Relaxed point defects in Ag2CdSiTeS3 (Cm)

Each is one defect in a periodic cell, named by the atoms that it adds and removes. Nearby atoms may have rearranged, and its site needn't be the most stable one. Unless it was free, the lattice is the bulk crystal's, which may come from another functional.

Os in place of one Ag atom (Ag11Cd6OsS18Si6Te6, charge +1, atomic moments summing to 1.6 μB), loosely relaxed in r2SCAN:
48
Lattice="8.126 -3.9693 -5.8899 -8.3459 3.9693 -5.9562 8.236 7.9386 0.0332" pbc="T T T"
S 1.655 2.198 -10.514
S 6.052 6.216 -10.39
Si 1.667 3.949 -9.166
Cd 1.877 -0.041 -9.083
Si 5.952 7.942 -9.122
Cd 5.948 3.972 -9.045
S -0.025 3.999 -7.879
S 4.19 7.971 -7.928
S 4.123 -0.019 -7.805
S 8.215 3.894 -7.817
Te -4.55 3.915 -7.497
Te 3.599 3.955 -7.54
Te -0.407 7.976 -7.473
Te 11.837 3.988 -7.366
Te 7.82 7.951 -7.446
Te 7.812 -0.069 -7.302
Os 8.075 -2.285 -5.998
Ag 4.065 6.296 -5.972
Ag -0.046 10.356 -6.026
Ag 4.078 1.719 -5.926
Ag 12.384 1.67 -5.878
Ag -0.049 2.338 -5.934
Ag 8.122 5.611 -5.93
Ag -0.028 5.655 -5.915
Ag 4.07 9.509 -5.885
Ag 4.039 -1.641 -5.823
Ag 8.218 2.364 -5.831
Ag -4.171 6.131 -5.826
S 6.195 -2.22 -4.563
S 10.227 1.7 -4.473
S -2.148 2.193 -4.455
S 1.937 9.608 -4.475
S 1.978 1.792 -4.446
S 6.075 2.293 -4.444
S -2.099 5.627 -4.398
S 6.054 5.71 -4.41
S 1.99 6.169 -4.424
S 10.117 6.277 -4.397
Cd 6.073 0.046 -3.151
Si 1.896 0.078 -3.179
Si -2.282 3.886 -3.157
Si 1.836 7.904 -3.164
Si 5.977 3.986 -3.123
Cd 10.227 3.963 -3.131
Cd 6.008 7.917 -3.062
Cd 2.043 3.978 -3.037
S 0.116 0.194 -1.847
S 4.299 3.899 -1.814

Os in place of one Ag atom (Ag11Cd6OsS18Si6Te6, charge +3), loosely relaxed in r2SCAN:
48
Lattice="8.126 -3.9693 -5.8899 -8.3459 3.9693 -5.9562 8.236 7.9386 0.0332" pbc="T T T"
S 1.585 2.149 -10.536
S 6.075 6.14 -10.416
Si 1.61 4.014 -9.177
Cd 5.926 3.915 -9.05
Si 6.005 7.819 -9.125
Cd 1.91 -0.177 -9.021
S 4.226 7.927 -7.973
S -0.071 3.964 -7.892
S 8.187 3.936 -7.821
S 4.139 -0.023 -7.74
Te 3.551 3.96 -7.586
Te -4.516 3.801 -7.51
Te -0.374 7.934 -7.475
Te 7.844 7.965 -7.443
Te 7.845 -0.015 -7.3
Te 11.788 3.944 -7.308
Ag 4.071 6.289 -5.954
Ag -0.019 10.273 -6.019
Os 8.104 -2.182 -5.927
Ag 4.046 1.782 -5.932
Ag -0.066 2.351 -5.895
Ag 8.194 2.43 -5.855
Ag -0.056 5.608 -5.901
Ag 8.121 5.634 -5.907
Ag -4.219 5.991 -5.86
Ag 4.097 9.38 -5.878
Ag 4.021 -1.695 -5.803
Ag 12.382 1.626 -5.839
S 6.267 -2.295 -4.661
S 10.187 1.71 -4.516
S 6.053 2.35 -4.483
S 1.977 9.568 -4.485
S 1.961 1.822 -4.413
S -2.145 2.146 -4.415
S -2.149 5.584 -4.406
S 6.064 5.746 -4.373
S 1.965 6.154 -4.421
S 10.096 6.319 -4.367
Si 1.923 0.12 -3.154
Si -2.323 3.853 -3.16
Si 1.819 7.889 -3.152
Cd 6.064 0.187 -3.148
Si 5.995 4.003 -3.102
Cd 10.242 3.972 -3.142
Cd 2.158 4.007 -3.046
Cd 5.932 7.906 -3.006
S 4.338 3.859 -1.762
S 0.138 0.228 -1.689

Os in place of one Ag atom (Ag11Cd6OsS18Si6Te6, charge -1), loosely relaxed in r2SCAN:
48
Lattice="8.126 -3.9693 -5.8899 -8.3459 3.9693 -5.9562 8.236 7.9386 0.0332" pbc="T T T"
S 1.929 2.392 -10.586
S 6.025 6.37 -10.339
Cd 1.623 0.016 -9.47
Si 1.671 4.069 -9.221
Cd 6.015 4.046 -9.099
Si 5.769 8.034 -8.969
S 3.969 -0.078 -8.067
S -0.002 4.084 -7.874
S 8.221 3.824 -7.767
S 4.081 7.864 -7.669
Te 3.627 3.899 -7.613
Te 7.797 7.975 -7.48
Te 11.902 3.954 -7.423
Te -5.043 4.063 -7.335
Te -0.439 8.267 -7.33
Te 7.573 -0.361 -7.064
Ag 4.271 1.544 -6.106
Ag 4.216 -1.587 -5.996
Ag 0.049 2.356 -5.996
Ag 8.147 5.633 -5.998
Ag 0.197 5.868 -6.031
Ag 8.183 2.161 -5.879
Ag 3.962 9.647 -5.863
Ag 12.386 1.683 -5.835
Ag 3.876 6.028 -5.812
Ag -3.814 6.437 -5.743
Ag 0.014 11.205 -5.636
S 2.111 1.647 -4.687
S -2.145 2.262 -4.62
S 10.222 6.13 -4.578
S 6.065 5.629 -4.473
S 1.826 9.341 -4.52
S 10.224 1.89 -4.415
S -1.919 5.621 -4.376
S 6.085 2.231 -4.342
S 5.965 -2.098 -4.21
S 1.937 5.853 -4.168
Si 1.762 -0.048 -3.438
Cd 5.934 7.945 -3.287
Si -2.287 3.855 -3.185
Si 6.05 3.981 -3.085
Si 1.836 7.733 -3.144
Cd 10.19 4.074 -2.98
Cd 5.864 0.115 -2.848
Cd 1.936 3.454 -2.753
S 0.035 0.184 -2.235
S 4.338 3.927 -1.82
Os 1.084 1.671 -0.721

Os in place of one Ag atom (Ag11Cd6OsS18Si6Te6, charge -3), loosely relaxed in r2SCAN:
48
Lattice="8.126 -3.9693 -5.8899 -8.3459 3.9693 -5.9562 8.236 7.9386 0.0332" pbc="T T T"
S 1.547 2.451 -10.634
Cd 8.828 7.503 -10.316
S 5.597 6.138 -9.967
Si 1.677 3.995 -9.203
Si 5.813 7.976 -8.88
Cd 5.995 3.856 -8.802
S 4.117 -0.014 -8.062
S 0.081 3.975 -7.765
S 8.274 3.92 -7.737
Te 7.951 7.838 -7.552
S 4.145 8.089 -7.556
Te 3.57 3.85 -7.488
Te 11.775 3.876 -7.424
Te -4.33 4.036 -7.437
Te -0.491 8.211 -7.424
Te 7.87 -0.266 -7.309
Ag 4.297 -1.581 -6.085
Ag 4.475 1.484 -6.077
Ag 0.011 5.846 -6.064
Os 7.853 -2.649 -6.031
Ag 8.335 2.121 -5.954
Ag 12.239 1.579 -5.908
Ag 0.139 2.112 -5.926
Ag 4.078 6.097 -5.92
Ag 8.22 5.767 -5.666
Ag -4.252 6.224 -5.615
Ag 4.134 9.828 -5.581
S 1.863 9.209 -4.683
S 2.319 1.728 -4.609
S -2.036 5.739 -4.45
S 10.451 6.25 -4.464
S 6.197 -2.262 -4.444
S 6.235 2.199 -4.398
S -1.96 2.263 -4.407
S 6.056 5.695 -4.372
S 1.928 5.931 -4.395
S 10.212 1.92 -4.263
Si 2.179 0.078 -3.239
Si -2.162 4.01 -3.168
Si 5.993 3.971 -3.187
Si 1.803 7.719 -3.209
Cd 6.24 -0.072 -3.085
Cd 2.021 3.746 -3.029
Cd 10.278 4.172 -2.918
S 0.504 0.024 -2.053
Cd 6.204 8.777 -2.145
S 4.311 3.82 -1.871
Ag 6.968 6.653 -0.285

Os in place of one Ag atom (Ag11Cd6OsS18Si6Te6, charge -2, atomic moments summing to 0.9 μB), loosely relaxed in r2SCAN:
48
Lattice="8.126 -3.9693 -5.8899 -8.3459 3.9693 -5.9562 8.236 7.9386 0.0332" pbc="T T T"
S 1.618 2.449 -10.61
Cd 0.749 -0.231 -10.295
S 5.818 6.195 -10.215
Si 1.7 3.975 -9.155
Si 5.886 7.955 -8.966
Cd 5.953 3.946 -8.939
S 4.059 -0.025 -8.035
S 0.071 3.932 -7.762
S 8.201 3.896 -7.781
S 4.212 8.009 -7.657
Te 7.978 7.859 -7.57
Te 3.614 3.904 -7.466
Te -0.424 8.039 -7.462
Te -4.393 3.948 -7.39
Te 7.835 -0.166 -7.308
Te 11.635 3.891 -7.269
Os 7.856 -2.618 -6.141
Ag 4.336 1.518 -6.062
Ag 4.183 -1.499 -5.968
Ag 0.063 5.717 -5.969
Ag 12.299 1.532 -5.899
Ag 0.082 2.094 -5.853
Ag 8.312 2.23 -5.875
Ag 4.145 6.136 -5.854
Ag 8.165 5.665 -5.783
Ag -4.211 6.23 -5.69
Ag 4.134 9.673 -5.604
S 1.85 9.268 -4.648
S 6.202 -2.257 -4.474
S 2.256 1.687 -4.507
S -2.052 5.732 -4.454
S 6.18 2.173 -4.409
S -2.021 2.275 -4.369
S 1.985 5.97 -4.358
S 10.349 6.2 -4.427
S 10.248 1.851 -4.291
S 6.105 5.698 -4.315
Si 2.148 -0.009 -3.184
Si 6.007 3.941 -3.189
Si -2.227 4.031 -3.154
Si 1.784 7.765 -3.187
Cd 6.204 -0.07 -3.069
Cd 2.018 3.772 -2.997
Cd 10.325 4.066 -2.958
S 0.314 0.252 -2.191
Cd 5.95 8.922 -2.023
S 4.327 3.812 -1.863
Ag 7.491 6.562 -0.445

Os in place of one Ag atom (Ag11Cd6OsS18Si6Te6, atomic moments summing to 2.3 μB), loosely relaxed in r2SCAN:
48
Lattice="8.126 -3.9693 -5.8899 -8.3459 3.9693 -5.9562 8.236 7.9386 0.0332" pbc="T T T"
S 1.681 2.183 -10.492
S 5.975 6.178 -10.362
Si 1.677 3.936 -9.166
Cd 1.843 -0.019 -9.077
Si 5.901 7.917 -9.113
Cd 5.958 3.941 -9.029
S -0.023 3.992 -7.882
S 4.145 7.96 -7.901
S 4.123 -0.031 -7.83
S 8.243 3.962 -7.826
Te -4.542 3.934 -7.515
Te 3.598 3.941 -7.52
Te -0.456 8.04 -7.459
Te 11.875 3.981 -7.391
Te 7.785 7.931 -7.441
Te 7.797 -0.04 -7.344
Os 8.135 -2.233 -5.953
Ag -0.051 5.703 -5.96
Ag 4.064 6.283 -5.96
Ag 4.086 1.67 -5.93
Ag 12.327 1.655 -5.892
Ag -0.031 2.333 -5.945
Ag 8.193 2.346 -5.881
Ag 8.159 5.62 -5.881
Ag -4.199 6.177 -5.863
Ag 4.117 9.547 -5.904
Ag 4.086 -1.652 -5.828
Ag -0.004 10.403 -5.82
S 6.225 -2.281 -4.566
S 10.195 1.702 -4.462
S 1.981 1.759 -4.456
S -2.128 2.215 -4.456
S -2.137 5.654 -4.452
S 2.004 9.622 -4.46
S 6.078 2.277 -4.45
S 6.05 5.709 -4.414
S 1.972 6.188 -4.448
S 10.159 6.256 -4.398
Cd 6.08 -0.019 -3.194
Si 1.86 0.054 -3.16
Si -2.26 3.929 -3.167
Si 1.859 7.914 -3.171
Cd 1.986 3.973 -3.074
Si 5.964 3.976 -3.137
Cd 10.185 3.956 -3.109
Cd 6.1 7.936 -3.04
S 4.259 3.913 -1.863
S 0.149 0.128 -1.819

Os in place of one Ag atom (Ag11Cd6OsS18Si6Te6, charge +2, atomic moments summing to 0.9 μB), loosely relaxed in r2SCAN:
48
Lattice="8.126 -3.9693 -5.8899 -8.3459 3.9693 -5.9562 8.236 7.9386 0.0332" pbc="T T T"
S 1.874 2.267 -10.375
S 6.015 6.199 -10.398
Si 6.059 7.972 -9.219
Cd 1.901 -0.096 -9.056
Si 1.727 4.021 -9.052
Cd 5.984 4.015 -8.972
S 4.268 8.357 -8.084
S 4.149 -0.025 -7.768
S 0.004 4.033 -7.803
S 8.186 3.815 -7.708
Te 7.846 7.924 -7.464
Te -0.363 7.99 -7.486
Te 3.648 4.07 -7.442
Te 7.956 -0.304 -7.27
Te 11.773 3.977 -7.3
Te -5.494 4.306 -7.015
Ag 3.908 6.611 -6.21
Os 8.715 -2.625 -6.104
Ag -0.067 10.383 -6.111
Ag 12.356 1.611 -5.903
Ag 3.952 1.724 -5.938
Ag -0.141 2.281 -5.949
Ag 8.136 5.601 -5.885
Ag 0.062 5.719 -5.875
Ag 3.903 9.666 -5.929
Ag 4.256 -1.677 -5.809
Ag 8.185 2.113 -5.812
Ag -3.862 6.404 -5.649
S 6.555 -2.336 -4.82
S 1.863 1.762 -4.467
S -2.261 2.227 -4.517
S 5.993 2.261 -4.464
S 5.982 5.64 -4.486
S 10.191 6.296 -4.481
S 10.246 1.734 -4.411
S 2.077 6.191 -4.396
S 1.836 9.566 -4.429
S -1.939 5.605 -4.258
Cd 6.692 -0.035 -3.719
Cd 5.685 7.878 -3.252
Si 1.616 0.029 -3.24
Cd 10.259 4.024 -3.175
Si -2.256 3.826 -3.106
Cd 2.096 3.961 -3.095
Si 6.003 3.979 -3.132
Si 1.781 7.879 -3.085
S -0.24 0.167 -2.044
S 4.329 3.833 -1.815
